Relaxed structures: P-3m1 MgCl2(0001) on P42/mmc PtS(100)

4 cells of MgCl2(0001) on 2 of PtS(100), with [11-20] along [010]; the film is strained by −2.2% and −3.8% in the plane and +3.3% along its normal. The learned potential PET-MAD placed the film on the substrate, for up to three pairs of terminations. DFT then relaxed up to 6 Å on each side of the interface, with the rest of the substrate held and the rest of the film rigid, and the same atoms of each slab alone.

The interface (32 Cl, 16 Mg, 28 Pt and 28 S atoms), relaxed in r2SCAN+rVV10:
104
Lattice="3.4764 0 0 0 12.2425 0 0 0 60.48" pbc="T T F"
Pt 3.421 9.178 7.023
S 3.47 1.526 8.432
S 3.47 4.583 8.426
Pt 1.732 0.006 8.59
Pt 1.733 6.104 8.585
S 3.47 7.591 8.587
S 3.471 10.763 8.586
Pt 3.473 3.057 10.156
Pt 0 9.179 10.256
S 0.001 1.541 11.922
S 0.003 4.578 11.92
Pt 1.74 0.011 11.954
Pt 1.74 6.108 11.954
S 0.001 7.633 11.972
S 0.002 10.728 11.97
Pt 0 3.061 13.67
Pt 0 9.182 13.67
Pt 1.738 0 15.408
S 0 1.53 15.408
S 0 4.591 15.408
Pt 1.738 6.121 15.408
S 0 7.652 15.408
S 0 10.712 15.408
Pt 0 3.061 17.146
Pt 0 9.182 17.146
Pt 1.738 0 18.885
S 0 1.53 18.885
S 0 4.591 18.885
Pt 1.738 6.121 18.885
S 0 7.652 18.885
S 0 10.712 18.885
Pt 0 3.061 20.623
Pt 0 9.182 20.623
Pt 1.738 0 22.361
S 0 1.53 22.361
S 0 4.591 22.361
Pt 1.738 6.121 22.361
S 0 7.652 22.361
S 0 10.712 22.361
Pt 0 3.061 24.099
Pt 0 9.182 24.099
S 0.042 1.509 25.796
S 3.441 4.616 25.792
Pt 1.701 6.14 25.83
Pt 1.782 12.227 25.83
S 3.442 7.676 25.874
S 0.041 10.692 25.871
Pt 0.011 3.065 27.502
Pt 0.012 9.188 27.652
Pt 1.863 0.055 29.227
S 0.124 1.54 29.209
S 3.391 4.602 29.193
Pt 1.65 6.083 29.221
S 3.394 7.628 29.366
S 0.119 10.752 29.36
Pt 0.046 3.083 30.85
Cl 2.806 4.642 32.831
Cl 1.057 7.713 32.802
Cl 2.736 10.798 32.826
Cl 0.933 1.577 32.855
Mg 2.798 6.758 34.211
Mg 1.011 9.746 34.181
Mg 2.72 0.506 34.282
Mg 1.032 3.626 34.293
Cl 1.06 5.677 35.623
Cl 2.764 8.747 35.64
Cl 2.748 2.584 35.665
Cl 0.994 11.77 35.68
Cl 1.03 1.549 38.763
Cl 2.768 4.609 38.763
Cl 1.03 7.67 38.763
Cl 2.768 10.73 38.763
Mg 2.769 0.524 40.172
Mg 1.03 3.585 40.172
Mg 2.769 6.646 40.172
Mg 1.03 9.706 40.172
Cl 2.768 2.559 41.581
Cl 1.03 5.62 41.581
Cl 2.768 8.68 41.581
Cl 1.03 11.741 41.581
Cl 1.03 1.549 44.802
Cl 2.768 4.609 44.802
Cl 1.03 7.67 44.802
Cl 2.768 10.73 44.802
Mg 2.769 0.524 46.212
Mg 1.03 3.585 46.212
Mg 2.769 6.646 46.212
Mg 1.03 9.706 46.212
Cl 2.768 2.559 47.62
Cl 1.03 5.62 47.62
Cl 2.768 8.68 47.62
Cl 1.03 11.741 47.62
Cl 1.02 1.512 50.691
Cl 2.758 4.573 50.691
Cl 1.02 7.633 50.691
Cl 2.758 10.694 50.691
Mg 2.758 0.49 52.099
Mg 1.02 3.551 52.099
Mg 2.758 6.611 52.099
Mg 1.02 9.672 52.099
Cl 2.758 2.522 53.514
Cl 1.02 5.583 53.514
Cl 2.758 8.644 53.514
Cl 1.02 11.704 53.514

The strained slab of P-3m1 MgCl2(0001) alone (32 Cl and 16 Mg atoms), relaxed in r2SCAN+rVV10:
48
Lattice="3.4764 0 0 0 12.2425 0 0 0 34.56" pbc="T T F"
Cl 1.051 1.569 6.934
Cl 2.791 4.63 6.937
Cl 1.052 7.691 6.936
Cl 2.79 10.752 6.935
Mg 2.788 0.547 8.351
Mg 1.051 3.605 8.352
Mg 2.789 6.668 8.352
Mg 1.05 9.728 8.351
Cl 2.791 2.579 9.76
Cl 1.052 5.64 9.757
Cl 2.789 8.703 9.758
Cl 1.05 11.762 9.758
Cl 1.051 1.563 12.875
Cl 2.789 4.623 12.875
Cl 1.051 7.684 12.875
Cl 2.789 10.745 12.875
Mg 2.789 0.538 14.284
Mg 1.051 3.599 14.284
Mg 2.789 6.659 14.284
Mg 1.051 9.72 14.284
Cl 2.789 2.573 15.693
Cl 1.051 5.634 15.693
Cl 2.789 8.694 15.693
Cl 1.051 11.755 15.693
Cl 1.051 1.563 18.914
Cl 2.789 4.623 18.914
Cl 1.051 7.684 18.914
Cl 2.789 10.745 18.914
Mg 2.789 0.538 20.324
Mg 1.051 3.599 20.324
Mg 2.789 6.659 20.324
Mg 1.051 9.72 20.324
Cl 2.789 2.573 21.732
Cl 1.051 5.634 21.732
Cl 2.789 8.694 21.732
Cl 1.051 11.755 21.732
Cl 1.041 1.526 24.803
Cl 2.779 4.587 24.803
Cl 1.041 7.647 24.803
Cl 2.779 10.708 24.803
Mg 2.779 0.504 26.211
Mg 1.04 3.565 26.211
Mg 2.779 6.625 26.211
Mg 1.04 9.686 26.211
Cl 2.779 2.536 27.626
Cl 1.041 5.597 27.626
Cl 2.779 8.658 27.626
Cl 1.041 11.718 27.626

The interface (32 Cl, 16 Mg, 28 Pt and 28 S atoms), relaxed in r2SCAN+rVV10:
104
Lattice="3.4764 0 0 0 12.2425 0 0 0 61.44" pbc="T T F"
S 3.447 1.509 6.746
S 3.447 10.701 6.726
Pt 1.708 12.226 6.827
Pt 3.46 2.962 8.464
Pt 3.459 9.265 8.46
S 3.475 4.598 10.132
S 3.475 7.639 10.137
Pt 1.732 12.237 10.135
S 3.469 1.513 10.177
Pt 1.737 6.119 10.174
S 3.47 10.718 10.171
Pt 3.472 3.064 11.881
Pt 3.473 9.176 11.881
Pt 1.738 0 13.612
S 0 1.53 13.612
S 0 4.591 13.612
Pt 1.738 6.121 13.612
S 0 7.652 13.612
S 0 10.712 13.612
Pt 0 3.061 15.35
Pt 0 9.182 15.35
Pt 1.738 0 17.088
S 0 1.53 17.088
S 0 4.591 17.088
Pt 1.738 6.121 17.088
S 0 7.652 17.088
S 0 10.712 17.088
Pt 0 3.061 18.826
Pt 0 9.182 18.826
Pt 1.738 0 20.564
S 0 1.53 20.564
S 0 4.591 20.564
Pt 1.738 6.121 20.564
S 0 7.652 20.564
S 0 10.712 20.564
Pt 0 3.061 22.303
Pt 0 9.182 22.303
Pt 1.738 0 24.041
S 0 1.53 24.041
S 0 4.591 24.041
Pt 1.738 6.121 24.041
S 0 7.652 24.041
S 0 10.712 24.041
Pt 0.002 3.065 25.784
Pt 0.002 9.177 25.784
Pt 1.741 0 27.41
S 0.003 1.512 27.498
S 0.004 4.592 27.522
S 0.004 7.651 27.523
S 0.003 10.732 27.497
Pt 1.742 6.121 27.682
Pt 0.004 3.12 29.188
Pt 0.004 9.123 29.188
Pt 1.743 6.122 30.683
S 0.005 4.597 30.861
S 0.005 7.647 30.861
Cl 0.017 0.017 33.982
Cl 1.755 3.093 34.019
Cl 1.755 9.184 34.018
Cl 0.017 6.131 34.084
Mg 0.017 2.054 35.411
Mg 1.755 11.23 35.402
Mg 1.755 5.108 35.483
Mg 0.017 8.176 35.453
Cl 1.755 1.019 36.815
Cl 0.017 10.226 36.83
Cl 0.017 4.063 36.872
Cl 1.755 7.159 36.876
Cl 1.756 3.034 39.969
Cl 0.018 6.095 39.969
Cl 1.756 9.155 39.969
Cl 0.018 12.216 39.969
Mg 0.018 2.01 41.379
Mg 1.756 5.07 41.379
Mg 0.018 8.131 41.379
Mg 1.756 11.192 41.379
Cl 1.755 0.984 42.787
Cl 0.017 4.045 42.787
Cl 1.755 7.105 42.787
Cl 0.017 10.166 42.787
Cl 1.756 3.034 46.009
Cl 0.018 6.095 46.009
Cl 1.756 9.155 46.009
Cl 0.018 12.216 46.009
Mg 0.018 2.01 47.418
Mg 1.756 5.07 47.418
Mg 0.018 8.131 47.418
Mg 1.756 11.192 47.418
Cl 1.755 0.984 48.826
Cl 0.017 4.045 48.826
Cl 1.755 7.105 48.826
Cl 0.017 10.166 48.826
Cl 1.745 2.998 51.897
Cl 0.007 6.058 51.897
Cl 1.745 9.119 51.897
Cl 0.007 12.179 51.897
Mg 0.007 1.976 53.305
Mg 1.745 5.036 53.305
Mg 0.007 8.097 53.305
Mg 1.745 11.157 53.305
Cl 1.745 0.947 54.72
Cl 0.007 4.008 54.72
Cl 1.745 7.069 54.72
Cl 0.007 10.129 54.72
